Relaxed structures from a DFT study of Sn on Ga's site at the threading mixed (a+c) dislocation in GaN (P63mc)

They can include metastable forms and reference structures, such as a clean host or a free molecule. Learned potentials proposed many of the starting structures, and made any amorphous part.

The defect in the dipole's cell (Ga335N336Sn, charge +1), relaxed in r2SCAN:
672
Lattice="19.2073 -19.3712 2.4399 18.9034 19.3712 -3.2153 0 0 10.3674" pbc="T T T"
N 16.952 11.996 -1.87
N 21.708 9.215 -1.777
N 20.168 11.985 -1.761
N 23.335 11.996 -1.796
N 15.476 14.846 -1.816
N 18.726 14.769 -1.663
Ga 13.678 10.164 -1.554
N 21.92 14.763 -1.641
Ga 28.028 7.459 -1.5
Ga 26.444 10.168 -1.37
N 20.629 17.536 -1.437
N 17.452 17.573 -1.449
Ga 16.892 10.118 -1.278
Ga 15.338 12.947 -1.321
Ga 24.904 7.428 -1.199
Ga 20.111 10.133 -1.151
Ga 23.294 10.161 -1.181
Ga 24.935 12.917 -1.188
Ga 26.596 4.72 -1.12
Ga 18.543 7.35 -1.142
Ga 21.751 7.389 -1.086
Ga 18.572 12.897 -1.132
Ga 21.772 12.907 -1.093
Ga 17.154 15.695 -1.006
Ga 20.328 4.613 -0.912
Ga 23.498 4.648 -0.936
Ga 20.36 15.67 -0.943
Ga 28.579 2.083 -0.79
Ga 25.45 1.911 -0.69
Ga 19.086 18.449 -0.718
Ga 35.334 0.976 -0.634
Ga 32.193 1.262 -0.617
Ga 19.139 1.822 -0.622
Ga 22.297 1.865 -0.629
Ga 30.309 -0.517 -0.493
Ga 21.058 -0.928 -0.293
Ga 24.217 -0.892 -0.319
Ga 27.356 -0.813 -0.333
N 7.082 4.642 -0.282
N 32.583 4.767 -0.253
Ga 12.85 0.538 -0.129
N 10.355 4.576 -0.114
N 8.864 7.397 -0.064
Ga 26.213 -3.636 0.025
Ga 9.882 0.841 0.028
Ga 3.57 0.917 0.047
Ga 6.733 0.911 0.035
Ga 34.217 3.763 -0.026
N 31.314 -4.39 0.122
N 10.525 10.209 0.098
Ga 29.488 -3.563 0.244
N 12.12 7.325 0.218
Ga 16.795 -3.797 0.319
Ga 5.449 3.695 0.261
Ga 8.657 3.664 0.329
N 29.559 4.788 0.29
N 13.718 4.407 0.402
N 27.979 7.468 0.438
N 13.722 10.181 0.419
Ga 7.214 6.469 0.453
Ga 11.928 3.575 0.556
Ga 10.43 6.413 0.638
N 15.328 7.284 0.589
N 26.404 10.183 0.573
N 15.374 12.969 0.646
Ga 31.275 -6.292 0.726
N 12.204 -4.767 0.727
N 24.888 7.419 0.747
N 16.915 10.123 0.687
Ga 15.401 -6.579 0.838
Ga 31.163 4.038 0.787
N 26.585 4.691 0.82
N 18.563 7.331 0.821
N 20.113 10.135 0.806
N 23.275 10.167 0.769
N 18.572 12.916 0.827
N 24.892 12.946 0.761
N 10.642 -7.43 0.885
N 17.127 4.503 0.927
Ga 29.6 6.606 0.898
N 21.756 7.375 0.868
Ga 12.082 9.205 0.865
N 21.748 12.928 0.86
N 33.478 -1.651 0.993
N 20.359 4.58 1.048
N 23.517 4.622 1.015
Ga 13.673 6.288 1.016
N 17.134 15.723 0.955
N 20.323 15.703 1.014
Ga 13.847 -9.255 1.082
Ga 28.013 9.277 1.065
Ga 13.695 12.053 1.07
N 7.548 -7.385 1.234
Ga 13.847 -4.053 1.188
Ga 33.122 -3.539 1.239
N 28.64 2.004 1.161
Ga 15.276 9.173 1.187
N 19.043 18.491 1.236
Ga 12.275 -6.575 1.337
N 9.223 -4.663 1.264
N 35.345 1.035 1.324
N 32.215 1.365 1.322
N 19.169 1.778 1.337
N 22.332 1.832 1.328
N 25.492 1.874 1.268
Ga 26.493 6.536 1.32
Ga 24.873 9.252 1.341
Ga 16.933 11.979 1.347
N 30.294 -0.539 1.435
N 16.012 1.633 1.351
Ga 28.17 3.827 1.416
Ga 16.95 6.398 1.403
Ga 18.507 9.198 1.401
Ga 23.337 11.993 1.437
Ga 15.452 14.795 1.396
Ga 10.685 -9.225 1.505
N 6.157 -4.607 1.491
Ga 20.185 6.45 1.548
Ga 23.364 6.481 1.52
Ga 21.712 9.226 1.453
Ga 20.156 11.975 1.465
N 11.199 -1.984 1.561
N 24.246 -0.926 1.636
N 27.375 -0.856 1.617
Ga 15.604 3.506 1.586
Ga 18.705 14.74 1.558
Ga 21.903 14.745 1.589
N 8.056 -1.849 1.679
N 14.761 -1.373 1.702
N 17.905 -1.061 1.723
N 21.084 -0.968 1.664
Ga 35.143 -0.86 1.734
Ga 18.806 3.65 1.745
Ga 25.123 3.732 1.686
Ga 9.159 -6.498 1.779
Ga 10.828 -3.82 1.848
N 4.894 -1.832 1.754
N 12.834 0.569 1.801
Ga 21.99 3.697 1.771
Ga 17.436 17.523 1.773
Ga 20.605 17.508 1.79
N 23.037 -3.713 1.947
Ga 32.114 -0.586 1.878
N 34.16 3.862 1.88
N 19.877 -3.752 2.022
N 26.244 -3.675 1.987
N 3.594 0.942 2.002
N 6.757 0.939 1.99
N 9.897 0.882 1.979
Ga 23.963 0.948 2.049
Ga 27.139 1.027 1.991
Ga 30.324 1.419 2.025
N 23.072 -14.724 2.122
Ga 7.763 -3.707 2.13
Ga 17.67 0.827 2.104
Ga 20.804 0.908 2.08
Ga 33.84 2 2.146
N 19.903 -14.719 2.193
N 21.627 -6.488 2.191
N 24.82 -6.46 2.173
Ga 4.628 -3.692 2.249
N 29.51 -3.561 2.188
Ga 14.655 0.574 2.247
N 5.473 3.719 2.218
N 21.634 -11.979 2.272
N 24.831 -11.968 2.252
N 23.273 -9.225 2.262
N 26.49 -9.197 2.32
N 28.059 -6.4 2.324
N 16.773 -3.885 2.256
N 8.687 3.699 2.291
N 16.774 -14.657 2.393
N 18.477 -11.968 2.439
N 20.097 -9.247 2.363
N 18.477 -6.539 2.376
Ga 19.556 -1.885 2.441
Ga 22.717 -1.842 2.386
Ga 25.878 -1.795 2.381
Ga 29.04 -1.677 2.357
Ga 12.875 -1.395 2.403
Ga 9.704 -1.002 2.382
Ga 6.52 -0.93 2.447
N 7.236 6.489 2.412
Ga 19.61 -18.455 2.522
Ga 16.392 -2.037 2.533
Ga 3.348 -0.925 2.484
N 11.961 3.596 2.514
N 16.942 -9.256 2.627
N 31.075 3.791 2.602
N 10.465 6.431 2.605
Ga 21.484 -15.686 2.724
N 31.342 -6.291 2.704
Ga 21.495 -4.622 2.691
Ga 24.671 -4.585 2.668
Ga 11.564 1.7 2.712
Ga 2.049 1.845 2.73
Ga 8.387 1.818 2.722
Ga 5.215 1.85 2.708
Ga 18.351 -15.678 2.842
N 15.336 -11.938 2.769
Ga 23.241 -7.371 2.846
N 15.342 -6.562 2.776
Ga 27.927 -4.5 2.796
N 29.539 6.554 2.832
N 12.117 9.199 2.837
Ga 20.072 -12.916 2.946
Ga 23.23 -12.907 2.853
Ga 21.703 -10.151 2.941
Ga 24.879 -10.125 2.912
Ga 26.444 -7.328 2.901
Ga 18.392 -4.682 2.861
Ga 7.105 4.615 2.94
Ga 32.68 4.708 2.907
Ga 28.087 -10.113 3.036
N 13.788 -9.24 3.021
Ga 20.093 -7.407 2.954
N 13.729 -3.784 3.007
N 13.735 6.298 2.994
N 27.967 9.249 3.006
N 13.717 12.067 3.044
Ga 18.56 -10.158 3.126
Ga 29.679 -7.273 3.139
Ga 10.362 4.532 3.099
Ga 16.948 -12.878 3.193
N 12.206 -11.895 3.223
Ga 16.973 -7.434 3.241
N 33.117 -3.529 3.196
Ga 8.854 7.381 3.153
N 15.306 9.172 3.159
N 12.214 -6.529 3.276
Ga 15.32 -4.72 3.332
N 26.444 6.49 3.264
N 24.848 9.234 3.288
Ga 10.491 10.194 3.31
N 16.953 11.995 3.314
N 10.634 -9.206 3.446
Ga 31.365 -4.43 3.359
N 28.085 3.743 3.35
N 16.976 6.378 3.369
Ga 12.081 7.299 3.428
N 18.522 9.195 3.363
N 21.708 9.214 3.406
N 20.169 11.983 3.423
N 23.336 11.995 3.388
N 15.477 14.843 3.368
Ga 15.419 -10.132 3.46
N 15.538 3.518 3.523
Ga 29.669 4.765 3.518
N 20.176 6.426 3.505
N 23.333 6.448 3.471
N 18.729 14.764 3.52
N 21.922 14.761 3.543
Ga 13.833 -12.773 3.646
N 25.062 3.679 3.632
Ga 13.758 4.418 3.64
Ga 13.677 10.164 3.63
Ga 13.841 -7.438 3.676
N 9.102 -6.463 3.722
N 35.11 -0.822 3.685
N 18.765 3.619 3.703
N 21.942 3.654 3.724
Ga 28.029 7.459 3.685
N 20.633 17.532 3.747
N 17.46 17.56 3.733
N 10.734 -3.74 3.783
N 32.083 -0.567 3.814
Ga 15.294 7.29 3.8
Ga 26.443 10.168 3.813
Ga 12.263 -10.094 3.882
N 27.08 0.973 3.95
Ga 16.892 10.117 3.905
Ga 15.338 12.945 3.862
Ga 12.35 -4.725 3.973
N 20.751 0.858 4.033
N 23.903 0.894 4.004
N 30.283 1.355 3.968
Ga 18.543 7.35 4.042
Ga 24.904 7.428 3.985
Ga 20.112 10.132 4.033
Ga 23.294 10.16 4.003
Ga 24.935 12.917 3.996
Ga 10.706 -7.41 4.13
N 7.698 -3.659 4.076
N 17.622 0.786 4.053
N 33.846 2.07 4.088
Ga 17.08 4.554 4.14
Ga 26.604 4.719 4.062
Ga 21.751 7.389 4.098
Ga 18.573 12.894 4.052
Ga 21.773 12.906 4.091
N 4.577 -3.653 4.2
Ga 33.465 -1.735 4.21
N 14.618 0.546 4.18
Ga 23.5 4.648 4.248
Ga 17.157 15.687 4.178
Ga 20.361 15.667 4.241
N 22.666 -1.894 4.34
N 25.832 -1.85 4.336
N 28.971 -1.759 4.311
N 12.823 -1.327 4.339
N 9.645 -0.952 4.341
Ga 20.329 4.613 4.272
N 19.506 -1.94 4.395
N 3.296 -0.883 4.438
N 6.462 -0.884 4.402
Ga 28.578 2.087 4.39
N 19.627 -18.42 4.477
Ga 7.572 -7.384 4.475
Ga 9.252 -4.688 4.508
N 16.39 -2.116 4.483
Ga 35.352 0.953 4.546
Ga 25.45 1.911 4.493
Ga 19.09 18.443 4.465
N 21.445 -4.664 4.643
N 24.644 -4.62 4.628
Ga 32.197 1.255 4.566
Ga 15.987 1.71 4.573
Ga 19.139 1.822 4.561
Ga 22.297 1.865 4.555
N 21.499 -15.661 4.676
Ga 6.151 -4.622 4.727
Ga 30.309 -0.519 4.691
N 11.501 1.783 4.67
N 2 1.887 4.683
N 5.17 1.891 4.662
N 8.346 1.866 4.678
N 18.348 -15.641 4.788
N 23.236 -12.891 4.807
N 23.221 -7.387 4.8
N 18.315 -4.74 4.805
N 27.921 -4.548 4.766
Ga 11.148 -2.071 4.794
N 20.06 -12.9 4.895
N 21.686 -10.15 4.891
N 24.883 -10.122 4.87
N 20.047 -7.429 4.901
N 26.449 -7.343 4.864
Ga 8.025 -1.883 4.906
Ga 14.734 -1.286 4.939
Ga 17.884 -0.998 4.945
Ga 21.058 -0.928 4.891
Ga 24.217 -0.892 4.865
Ga 27.356 -0.813 4.85
N 7.083 4.642 4.901
N 32.591 4.775 4.862
N 28.111 -10.112 5.001
Ga 4.868 -1.856 4.983
Ga 34.2 3.762 5.031
N 16.916 -12.858 5.132
N 18.521 -10.159 5.07
N 29.717 -7.287 5.112
Ga 12.851 0.538 5.055
N 10.356 4.576 5.07
N 8.864 7.398 5.12
Ga 18.096 -17.507 5.241
N 16.903 -7.467 5.183
Ga 23.012 -3.679 5.174
Ga 26.213 -3.636 5.209
Ga 9.883 0.841 5.212
Ga 3.573 0.916 5.23
Ga 6.735 0.911 5.219
N 15.202 -4.811 5.27
N 31.314 -4.39 5.306
Ga 19.864 -3.71 5.255
N 10.525 10.209 5.282
Ga 19.967 -14.754 5.426
Ga 23.114 -14.751 5.351
N 15.363 -10.153 5.399
Ga 21.627 -6.46 5.423
Ga 24.803 -6.432 5.399
Ga 29.488 -3.564 5.428
Ga 5.452 3.695 5.444
N 12.12 7.325 5.402
Ga 21.669 -11.988 5.505
Ga 24.844 -11.976 5.478
Ga 23.281 -9.214 5.492
Ga 26.477 -9.192 5.542
Ga 28.023 -6.382 5.543
Ga 16.794 -3.798 5.502
Ga 8.658 3.664 5.512
N 29.53 4.802 5.456
Ga 16.887 -14.698 5.647
N 13.773 -12.826 5.575
Ga 20.127 -9.234 5.6
N 13.767 -7.476 5.616
Ga 18.5 -6.506 5.617
N 13.719 4.407 5.586
Ga 7.215 6.469 5.636
N 27.98 7.47 5.626
N 13.722 10.182 5.603
Ga 18.539 -11.98 5.679
Ga 11.928 3.575 5.74
N 12.203 -10.128 5.82
Ga 31.145 4.027 5.837
Ga 10.43 6.413 5.822
N 15.328 7.284 5.773
N 26.404 10.184 5.757
N 15.374 12.97 5.83
Ga 16.993 -9.257 5.868
Ga 31.275 -6.293 5.909
N 12.204 -4.768 5.91
N 24.887 7.419 5.93
N 16.915 10.124 5.871
N 24.892 12.947 5.945
Ga 15.419 -11.956 6.013
Ga 15.4 -6.582 6.022
N 26.583 4.69 6.004
N 18.563 7.331 6.005
Ga 12.082 9.205 6.049
N 20.112 10.136 5.99
N 23.275 10.168 5.953
N 18.571 12.918 6.011
N 21.747 12.929 6.044
N 10.642 -7.432 6.069
N 17.126 4.503 6.11
Ga 29.603 6.607 6.08
N 21.756 7.375 6.052
N 17.131 15.729 6.14
N 33.481 -1.656 6.175
N 20.359 4.581 6.232
N 23.516 4.623 6.199
Ga 13.673 6.288 6.2
Ga 28.014 9.279 6.248
N 20.322 15.705 6.197
Ga 13.846 -9.261 6.264
N 28.638 2.006 6.343
Ga 13.695 12.054 6.254
N 7.548 -7.385 6.418
N 9.224 -4.664 6.448
Ga 13.846 -4.055 6.371
Ga 33.121 -3.543 6.42
Ga 15.276 9.174 6.371
N 19.04 18.494 6.419
Ga 12.262 -11.917 6.458
Ga 12.275 -6.577 6.52
N 35.383 0.999 6.505
N 32.227 1.354 6.508
N 16.012 1.633 6.535
N 19.169 1.778 6.521
N 22.332 1.833 6.512
N 25.491 1.874 6.452
Ga 26.493 6.535 6.501
Ga 24.873 9.252 6.525
Ga 16.933 11.98 6.53
N 30.296 -0.54 6.618
Ga 28.171 3.83 6.599
Ga 16.95 6.399 6.587
Ga 18.507 9.199 6.585
Ga 21.712 9.226 6.637
Ga 20.155 11.977 6.649
Ga 23.337 11.994 6.621
Ga 15.45 14.797 6.58
Ga 10.686 -9.23 6.688
N 6.158 -4.607 6.675
N 11.2 -1.985 6.744
Ga 20.185 6.45 6.732
Ga 23.364 6.481 6.704
Ga 18.703 14.744 6.742
N 21.084 -0.967 6.848
N 24.246 -0.926 6.82
N 27.375 -0.855 6.8
Ga 15.604 3.507 6.769
Ga 21.901 14.746 6.772
N 4.896 -1.834 6.938
N 8.057 -1.85 6.863
N 14.761 -1.372 6.886
N 17.905 -1.061 6.907
Ga 35.151 -0.885 6.92
Ga 18.806 3.65 6.928
Ga 25.121 3.732 6.868
Ga 9.159 -6.5 6.962
Ga 10.829 -3.821 7.031
N 12.834 0.568 6.984
Ga 21.989 3.697 6.954
N 34.256 3.794 6.964
Ga 17.431 17.533 6.961
Ga 20.603 17.511 6.974
N 23.037 -3.713 7.13
Ga 32.114 -0.593 7.063
N 18.049 -17.459 7.194
N 19.878 -3.751 7.206
N 26.244 -3.675 7.17
N 3.599 0.94 7.185
N 6.759 0.939 7.173
N 9.898 0.882 7.163
Ga 23.963 0.947 7.232
Ga 27.139 1.028 7.174
Ga 30.325 1.421 7.205
N 23.076 -14.724 7.305
Ga 7.764 -3.707 7.314
Ga 17.67 0.827 7.288
Ga 20.804 0.908 7.263
Ga 33.885 1.939 7.291
N 19.911 -14.72 7.375
N 24.832 -11.968 7.435
N 23.273 -9.224 7.446
N 21.627 -6.487 7.375
N 24.82 -6.46 7.356
N 16.773 -3.885 7.44
Ga 4.629 -3.692 7.433
N 29.51 -3.561 7.372
Ga 14.655 0.574 7.431
N 5.477 3.719 7.402
N 21.636 -11.979 7.456
N 20.099 -9.245 7.547
N 26.49 -9.197 7.504
N 28.059 -6.399 7.507
Ga 29.04 -1.676 7.541
N 8.689 3.699 7.475
N 16.806 -14.652 7.583
N 18.482 -11.966 7.624
N 18.478 -6.537 7.56
Ga 19.557 -1.885 7.624
Ga 22.717 -1.842 7.569
Ga 25.879 -1.795 7.564
Ga 12.876 -1.396 7.587
Ga 9.704 -1.003 7.566
Ga 6.521 -0.931 7.63
N 7.237 6.489 7.596
Ga 19.617 -18.458 7.702
Ga 16.392 -2.037 7.716
Ga 3.35 -0.927 7.667
N 11.962 3.596 7.698
N 30.989 3.748 7.685
N 16.944 -9.253 7.81
N 10.466 6.431 7.789
Ga 21.49 -15.686 7.905
N 31.342 -6.291 7.887
Ga 21.495 -4.622 7.875
Ga 24.671 -4.585 7.852
Ga 11.565 1.7 7.896
Ga 2.056 1.843 7.913
Ga 5.218 1.85 7.891
Ga 8.388 1.818 7.906
Ga 18.362 -15.682 8.023
Ga 23.231 -12.907 8.036
N 15.35 -11.93 7.954
Ga 23.242 -7.37 8.029
N 15.342 -6.561 7.96
Ga 18.392 -4.681 8.044
Ga 27.927 -4.5 7.98
N 29.55 6.545 8.021
N 12.118 9.199 8.021
Ga 20.075 -12.917 8.128
Ga 21.704 -10.151 8.124
Ga 24.879 -10.125 8.096
Ga 20.094 -7.407 8.138
Ga 26.445 -7.328 8.084
Ga 7.107 4.615 8.123
Sn 32.731 4.632 8.08
Ga 28.087 -10.113 8.219
N 13.79 -9.24 8.205
N 13.728 -3.783 8.19
N 13.735 6.298 8.178
N 27.969 9.248 8.189
N 13.717 12.068 8.228
Ga 18.561 -10.157 8.308
Ga 29.679 -7.273 8.322
Ga 10.363 4.532 8.282
Ga 8.854 7.381 8.336
N 15.306 9.172 8.342
Ga 16.955 -12.88 8.375
N 12.203 -11.895 8.4
Ga 16.974 -7.432 8.423
N 33.116 -3.527 8.379
N 26.444 6.49 8.445
N 12.214 -6.528 8.46
Ga 15.32 -4.719 8.515
Ga 31.364 -4.429 8.543
N 28.079 3.742 8.539
N 18.522 9.195 8.547
N 24.849 9.234 8.471
Ga 10.491 10.195 8.494
Ga 15.423 -10.128 8.64
N 10.635 -9.206 8.629
N 16.976 6.379 8.552
Ga 12.081 7.299 8.612
N 15.538 3.518 8.706
Ga 29.649 4.761 8.724
N 20.176 6.426 8.689
N 23.334 6.448 8.655
Ga 13.836 -12.782 8.766
N 25.058 3.678 8.815
Ga 13.758 4.418 8.823
Ga 13.841 -7.438 8.859
N 9.102 -6.463 8.905
N 35.102 -0.81 8.874
N 18.764 3.619 8.886
N 21.941 3.653 8.908
N 10.734 -3.74 8.966
N 32.085 -0.561 8.999
Ga 15.294 7.29 8.984
Ga 12.264 -10.097 9.061
N 27.08 0.973 9.134
N 30.282 1.355 9.146
Ga 12.35 -4.724 9.156
N 17.622 0.786 9.237
N 20.751 0.858 9.217
N 23.903 0.893 9.188
Ga 10.706 -7.41 9.313
N 7.698 -3.659 9.26
N 33.824 2.122 9.251
Ga 17.08 4.554 9.323
N 4.576 -3.652 9.384
Ga 33.462 -1.733 9.397
N 14.618 0.546 9.364
N 22.666 -1.894 9.524
N 25.832 -1.85 9.519
N 28.972 -1.758 9.495
N 12.823 -1.327 9.522
N 9.645 -0.952 9.525
N 19.506 -1.94 9.579
N 3.295 -0.882 9.622
N 6.461 -0.884 9.586
N 19.64 -18.428 9.658
Ga 7.572 -7.383 9.658
Ga 9.252 -4.688 9.691
N 16.39 -2.115 9.667
N 21.445 -4.664 9.827
N 24.644 -4.62 9.812
Ga 15.987 1.71 9.757
N 5.168 1.891 9.846
N 21.511 -15.664 9.858
Ga 6.15 -4.622 9.91
N 11.501 1.782 9.854
N 1.995 1.888 9.867
N 8.345 1.866 9.862
N 18.381 -15.655 9.972
N 23.238 -12.891 9.991
N 23.221 -7.387 9.984
N 26.449 -7.343 10.048
N 18.316 -4.739 9.989
N 27.921 -4.548 9.95
Ga 11.148 -2.071 9.978
N 20.063 -12.902 10.078
N 21.687 -10.15 10.075
N 24.884 -10.121 10.053
N 20.047 -7.429 10.085
Ga 8.025 -1.882 10.089
Ga 14.734 -1.286 10.123
Ga 17.884 -0.997 10.129
N 28.111 -10.111 10.185
Ga 4.866 -1.855 10.166
N 16.919 -12.866 10.319
N 18.522 -10.16 10.253
N 29.717 -7.287 10.296
Ga 18.115 -17.519 10.425
N 16.905 -7.463 10.366
Ga 19.864 -3.709 10.439
Ga 23.012 -3.679 10.358
Ga 23.121 -14.751 10.535
N 15.202 -4.809 10.453
Ga 19.986 -14.756 10.611
N 15.367 -10.143 10.582
Ga 21.627 -6.46 10.607
Ga 24.803 -6.432 10.583
N 13.777 -12.781 10.723
Ga 21.672 -11.988 10.689
Ga 24.846 -11.976 10.662
Ga 23.281 -9.214 10.676
Ga 26.478 -9.192 10.726
Ga 28.023 -6.381 10.726
Ga 16.935 -14.71 10.816
Ga 20.128 -9.234 10.784
N 13.767 -7.473 10.799
Ga 18.501 -6.504 10.801
Ga 18.545 -11.98 10.862
N 12.204 -10.123 11.001
Ga 16.998 -9.251 11.053
Ga 15.439 -11.935 11.196
Ga 12.253 -11.898 11.656
N 18.04 -17.455 12.379
